Relaxed structures: Fm-3m SrO(100) on P-4m2 AlInP2(112) [zincblende (110)]

10 cells of SrO(100) on 3 of AlInP2(112), with [01-3] along [11-1]; the film is strained by +4.2% and −1.5% in the plane and −0.5% along its normal. The learned potential PET-MAD placed the film on the substrate, for up to three pairs of terminations. DFT then relaxed up to 6 Å on each side of the interface, with the rest of the substrate held and the rest of the film rigid, and the same atoms of each slab alone.

The interface (27 Al, 27 In, 70 O, 54 P and 70 Sr atoms), relaxed in r2SCAN+rVV10:
248
Lattice="0 8.0216 0 -16.9689 0 0 0 0 48" pbc="T T F"
P -12.788 5.844 6.634
P -7.132 5.844 6.634
P -1.476 5.844 6.634
P -12.989 2.04 6.796
P -7.332 2.04 6.796
P -1.676 2.04 6.796
In -11.705 7.989 7.313
In -6.048 7.989 7.313
In -0.392 7.989 7.313
Al -11.735 3.911 7.359
Al -6.079 3.911 7.359
Al -0.423 3.911 7.359
P -15.575 3.85 8.835
P -9.918 3.85 8.835
P -4.262 3.85 8.835
In -14.143 5.938 8.809
In -8.487 5.938 8.809
In -2.831 5.938 8.809
Al -14.154 1.945 8.857
Al -8.498 1.945 8.857
Al -2.841 1.945 8.857
P -15.546 0.022 9.027
P -9.89 0.022 9.027
P -4.234 0.022 9.027
P -12.744 1.855 10.81
P -7.088 1.855 10.81
P -1.431 1.855 10.81
Al -11.328 7.956 10.944
Al -5.671 7.956 10.944
Al -0.015 7.956 10.944
In -11.338 3.963 10.953
In -5.681 3.963 10.953
In -0.025 3.963 10.953
P -12.769 6.053 10.98
P -7.113 6.053 10.98
P -1.456 6.053 10.98
P -15.555 7.875 12.834
P -9.899 7.875 12.834
P -4.242 7.875 12.834
In -14.141 1.949 12.924
In -8.485 1.949 12.924
In -2.828 1.949 12.924
Al -14.141 5.96 12.924
Al -8.485 5.96 12.924
Al -2.828 5.96 12.924
P -15.555 4.045 13.014
P -9.899 4.045 13.014
P -4.242 4.045 13.014
P -12.727 5.881 14.84
P -7.07 5.881 14.84
P -1.414 5.881 14.84
Al -11.313 3.966 14.93
Al -5.656 3.966 14.93
Al 0 3.966 14.93
In -11.313 7.977 14.93
In -5.656 7.977 14.93
In 0 7.977 14.93
P -12.727 2.051 15.02
P -7.07 2.051 15.02
P -1.414 2.051 15.02
P -15.555 3.887 16.845
P -9.899 3.887 16.845
P -4.242 3.887 16.845
Al -14.141 1.972 16.935
Al -8.485 1.972 16.935
Al -2.828 1.972 16.935
In -14.141 5.983 16.935
In -8.485 5.983 16.935
In -2.828 5.983 16.935
P -15.555 0.057 17.025
P -9.899 0.057 17.025
P -4.242 0.057 17.025
P -12.752 1.871 18.856
P -7.055 1.889 18.85
P -1.485 1.875 18.903
In -11.34 3.966 18.887
In -0.059 3.964 18.889
Al -11.312 7.997 18.91
Al -0.037 8.003 18.914
In -5.595 3.97 19.041
P -12.73 6.08 19.026
P -7.047 6.063 19.018
Al -5.639 7.986 18.955
P -1.446 6.079 19.067
P -15.53 7.918 20.817
P -9.857 7.925 20.795
Al -14.151 6 20.944
Al -8.45 5.995 20.946
P -4.266 7.862 20.932
In -14.11 1.995 21.007
In -8.433 2.016 20.979
P -15.543 4.074 20.978
P -9.882 4.09 20.963
Al -2.843 5.932 21.042
In -2.887 1.964 21.074
P -4.299 4.073 21.254
Al -11.715 4.004 22.361
Al -0.379 3.966 22.433
In -11.647 7.945 22.519
In -6.142 0.001 22.656
In -0.234 7.88 22.658
P -12.967 5.867 22.986
P -7.377 5.903 23.001
P -7.193 2.179 23.139
P -1.602 5.818 23.101
P -1.397 2.029 23.171
P -12.751 2.091 23.195
Al -5.788 4.142 23.295
O -5.218 4.28 24.938
Sr -2.851 3.632 25.82
Sr -8.38 5.338 25.937
Sr -9.825 0.566 26.043
Sr -6.383 1.949 26.036
Sr -14.923 2.103 25.983
Sr -13.218 6.885 26.027
Sr -4.632 6.871 26.002
O -15.827 7.721 26.033
Sr -1.354 0.445 26.062
O -3.914 1.196 26.13
Sr -11.603 3.675 26.076
Sr -16.575 5.3 26.056
O -10.685 6.129 26.122
O -12.3 1.234 26.186
O -0.422 2.917 26.16
O -9.089 2.958 26.196
O -14.11 4.482 26.2
O -2.226 6.083 26.222
O -7.157 7.659 26.164
O -3.11 3.67 28.53
O -8.055 5.267 28.544
O -4.744 6.818 28.542
O -9.792 0.465 28.566
O -1.339 0.48 28.578
Sr -12.384 1.277 28.598
Sr -3.861 1.266 28.568
O -14.92 2.058 28.568
O -6.396 2.116 28.551
Sr -8.977 2.897 28.587
Sr -0.472 2.876 28.582
O -11.539 3.7 28.59
Sr -14.081 4.48 28.608
O -16.612 5.299 28.584
Sr -2.182 6.049 28.596
Sr -10.706 6.109 28.586
O -13.226 6.893 28.58
Sr -15.761 7.7 28.571
Sr -7.272 7.665 28.574
Sr -5.571 4.469 28.681
Sr -9.823 0.468 31.142
Sr -1.338 0.468 31.142
O -12.368 1.271 31.142
O -3.884 1.271 31.142
Sr -14.913 2.073 31.142
Sr -6.429 2.073 31.142
O -8.974 2.875 31.142
O -0.49 2.875 31.142
Sr -11.52 3.677 31.142
Sr -3.035 3.677 31.142
O -14.065 4.479 31.142
O -5.58 4.479 31.142
Sr -16.61 5.281 31.142
Sr -8.126 5.281 31.142
O -10.671 6.084 31.142
O -2.187 6.084 31.142
Sr -13.216 6.886 31.142
Sr -4.732 6.886 31.142
O -15.762 7.688 31.142
O -7.277 7.688 31.142
O -9.823 0.468 33.705
O -1.338 0.468 33.705
Sr -12.368 1.271 33.705
Sr -3.884 1.271 33.705
O -14.913 2.073 33.705
O -6.429 2.073 33.705
Sr -8.974 2.875 33.705
Sr -0.49 2.875 33.705
O -11.52 3.677 33.705
O -3.035 3.677 33.705
Sr -14.065 4.479 33.705
Sr -5.58 4.479 33.705
O -16.61 5.281 33.705
O -8.126 5.281 33.705
Sr -10.671 6.084 33.705
Sr -2.187 6.084 33.705
O -13.216 6.886 33.705
O -4.732 6.886 33.705
Sr -15.762 7.688 33.705
Sr -7.277 7.688 33.705
Sr -9.823 0.468 36.267
Sr -1.338 0.468 36.267
O -12.368 1.271 36.267
O -3.884 1.271 36.267
Sr -14.913 2.073 36.267
Sr -6.429 2.073 36.267
O -8.974 2.875 36.267
O -0.49 2.875 36.267
Sr -11.52 3.677 36.267
Sr -3.035 3.677 36.267
O -14.065 4.479 36.267
O -5.58 4.479 36.267
Sr -16.61 5.281 36.267
Sr -8.126 5.281 36.267
O -10.671 6.084 36.267
O -2.187 6.084 36.267
Sr -13.216 6.886 36.267
Sr -4.732 6.886 36.267
O -15.762 7.688 36.267
O -7.277 7.688 36.267
O -9.817 0.467 38.833
O -1.333 0.467 38.833
Sr -12.372 1.274 38.831
Sr -3.887 1.274 38.831
O -14.908 2.071 38.833
O -6.423 2.071 38.833
Sr -8.978 2.878 38.831
Sr -0.493 2.878 38.831
O -11.514 3.676 38.833
O -3.03 3.676 38.833
Sr -14.069 4.483 38.831
Sr -5.584 4.483 38.831
O -16.605 5.28 38.833
O -8.12 5.28 38.833
Sr -10.675 6.087 38.831
Sr -2.19 6.087 38.831
O -13.211 6.884 38.833
O -4.727 6.884 38.833
Sr -15.765 7.691 38.831
Sr -7.281 7.691 38.831
O -12.367 1.264 41.295
O -3.883 1.264 41.295
O -8.974 2.869 41.295
O -0.489 2.869 41.295
O -14.064 4.473 41.295
O -5.58 4.473 41.295
O -10.67 6.077 41.295
O -2.186 6.077 41.295
O -15.761 7.681 41.295
O -7.277 7.681 41.295
Sr -9.821 0.468 41.359
Sr -1.337 0.468 41.359
Sr -14.912 2.072 41.359
Sr -6.428 2.072 41.359
Sr -11.518 3.677 41.359
Sr -3.034 3.677 41.359
Sr -16.609 5.281 41.359
Sr -8.124 5.281 41.359
Sr -13.215 6.885 41.359
Sr -4.731 6.885 41.359

The strained slab of Fm-3m SrO(100) alone (70 O and 70 Sr atoms), relaxed in r2SCAN+rVV10:
140
Lattice="0 8.0216 0 -16.9689 0 0 0 0 28.8" pbc="T T F"
Sr -9.818 0.468 6.757
Sr -1.333 0.468 6.757
O -12.361 1.268 6.813
O -3.877 1.268 6.813
Sr -14.908 2.073 6.757
Sr -6.424 2.073 6.757
O -8.968 2.873 6.813
O -0.483 2.873 6.813
Sr -11.514 3.677 6.757
Sr -3.03 3.677 6.757
O -14.058 4.477 6.813
O -5.574 4.477 6.813
Sr -16.605 5.281 6.757
Sr -8.121 5.281 6.757
O -10.665 6.082 6.813
O -2.18 6.082 6.813
Sr -13.211 6.886 6.757
Sr -4.727 6.886 6.757
O -15.755 7.686 6.813
O -7.271 7.686 6.813
O -9.818 0.469 9.258
O -1.333 0.469 9.258
Sr -12.362 1.271 9.284
Sr -3.878 1.271 9.284
O -14.908 2.073 9.258
O -6.424 2.073 9.258
Sr -8.969 2.875 9.284
Sr -0.484 2.875 9.284
O -11.514 3.677 9.258
O -3.03 3.677 9.258
Sr -14.059 4.479 9.284
Sr -5.575 4.479 9.284
O -16.605 5.282 9.258
O -8.121 5.282 9.258
Sr -10.665 6.084 9.284
Sr -2.181 6.084 9.284
O -13.211 6.886 9.258
O -4.727 6.886 9.258
Sr -15.756 7.688 9.284
Sr -7.272 7.688 9.284
Sr -9.816 0.469 11.837
Sr -1.332 0.469 11.837
O -12.362 1.271 11.837
O -3.877 1.271 11.837
Sr -14.907 2.074 11.837
Sr -6.423 2.074 11.837
O -8.968 2.876 11.837
O -0.483 2.876 11.837
Sr -11.513 3.678 11.837
Sr -3.029 3.678 11.837
O -14.059 4.48 11.837
O -5.574 4.48 11.837
Sr -16.604 5.282 11.837
Sr -8.119 5.282 11.837
O -10.665 6.085 11.837
O -2.18 6.085 11.837
Sr -13.21 6.887 11.837
Sr -4.726 6.887 11.837
O -15.755 7.689 11.837
O -7.271 7.689 11.837
O -9.816 0.469 14.4
O -1.332 0.469 14.4
Sr -12.362 1.271 14.4
Sr -3.877 1.271 14.4
O -14.907 2.074 14.4
O -6.423 2.074 14.4
Sr -8.968 2.876 14.4
Sr -0.483 2.876 14.4
O -11.513 3.678 14.4
O -3.029 3.678 14.4
Sr -14.059 4.48 14.4
Sr -5.574 4.48 14.4
O -16.604 5.282 14.4
O -8.119 5.282 14.4
Sr -10.665 6.085 14.4
Sr -2.18 6.085 14.4
O -13.21 6.887 14.4
O -4.726 6.887 14.4
Sr -15.755 7.689 14.4
Sr -7.271 7.689 14.4
Sr -9.816 0.469 16.962
Sr -1.332 0.469 16.962
O -12.362 1.271 16.962
O -3.877 1.271 16.962
Sr -14.907 2.074 16.962
Sr -6.423 2.074 16.962
O -8.968 2.876 16.962
O -0.483 2.876 16.962
Sr -11.513 3.678 16.962
Sr -3.029 3.678 16.962
O -14.059 4.48 16.962
O -5.574 4.48 16.962
Sr -16.604 5.282 16.962
Sr -8.119 5.282 16.962
O -10.665 6.085 16.962
O -2.18 6.085 16.962
Sr -13.21 6.887 16.962
Sr -4.726 6.887 16.962
O -15.755 7.689 16.962
O -7.271 7.689 16.962
O -9.811 0.468 19.528
O -1.326 0.468 19.528
Sr -12.365 1.275 19.526
Sr -3.881 1.275 19.526
O -14.902 2.072 19.528
O -6.417 2.072 19.528
Sr -8.971 2.879 19.526
Sr -0.487 2.879 19.526
O -11.508 3.676 19.528
O -3.023 3.676 19.528
Sr -14.062 4.484 19.526
Sr -5.578 4.484 19.526
O -16.598 5.281 19.528
O -8.114 5.281 19.528
Sr -10.668 6.088 19.526
Sr -2.184 6.088 19.526
O -13.205 6.885 19.528
O -4.72 6.885 19.528
Sr -15.759 7.692 19.526
Sr -7.274 7.692 19.526
O -12.361 1.265 21.99
O -3.876 1.265 21.99
O -8.967 2.869 21.99
O -0.483 2.869 21.99
O -14.058 4.474 21.99
O -5.573 4.474 21.99
O -10.664 6.078 21.99
O -2.179 6.078 21.99
O -15.755 7.682 21.99
O -7.27 7.682 21.99
Sr -9.815 0.469 22.054
Sr -1.33 0.469 22.054
Sr -14.905 2.073 22.054
Sr -6.421 2.073 22.054
Sr -11.512 3.678 22.054
Sr -3.027 3.678 22.054
Sr -16.602 5.282 22.054
Sr -8.118 5.282 22.054
Sr -13.209 6.886 22.054
Sr -4.724 6.886 22.054
